Relaxed crystal structures

CoGa2F9 (C2/m), relaxed in r2SCAN+U:
{"group": "C2/m", "cell": {"a": 9.275, "b": 5.308, "c": 6.567, "beta": 90.17}, "sites": [["Co", "2a", 0, 0, 0], ["Ga", "4i", 0.3337, 0, 0.3352], ["F", "2d", 0, 0.5, 0.5], ["F", "4f", 0.25, 0.25, 0.5], ["F", "4i", 0.1736, 0, 0.1629], ["F", "8j", 0.0799, 0.2484, 0.8272]]}

NeCoF3 (Cmmm), relaxed in r2SCAN+U:
{"group": "Cmmm", "cell": {"a": 5.329, "b": 5.473, "c": 3.852}, "sites": [["Ne", "2a", 0, 0, 0], ["Co", "2c", 0.5, 0, 0.5], ["F", "2b", 0.5, 0, 0], ["F", "4f", 0.25, 0.25, 0.5]]}

NeCoF3 (P4/mbm), relaxed in r2SCAN+U:
{"group": "P4/mbm", "cell": {"a": 5.418, "c": 3.858}, "sites": [["Ne", "2b", 0, 0, 0.5], ["Co", "2d", 0, 0.5, 0], ["F", "2c", 0, 0.5, 0.5], ["F", "4g", 0.2411, 0.7411, 0]]}

HeCoF3 (P4/mbm), relaxed in HSE06:
{"group": "P4/mbm", "cell": {"a": 5.394, "c": 3.843}, "sites": [["He", "2b", 0, 0, 0.5], ["Co", "2d", 0, 0.5, 0], ["F", "2c", 0, 0.5, 0.5], ["F", "4g", 0.2414, 0.7414, 0]]}

HeCoF3 (Cmmm), relaxed in r2SCAN+U:
{"group": "Cmmm", "cell": {"a": 5.291, "b": 5.458, "c": 3.833}, "sites": [["He", "2a", 0, 0, 0], ["Co", "2c", 0.5, 0, 0.5], ["F", "2b", 0.5, 0, 0], ["F", "4f", 0.25, 0.25, 0.5]]}

HeCoF3 (I41/amd), relaxed in r2SCAN+U:
{"group": "I4_1/amd", "origin": 2, "cell": {"a": 7.275, "c": 10.047}, "sites": [["He", "8c", 0, 0, 0], ["Co", "8d", 0, 0, 0.5], ["F", "8e", 0, 0.25, 0.1859], ["F", "16g", 0.3136, 0.5636, 0.875]]}
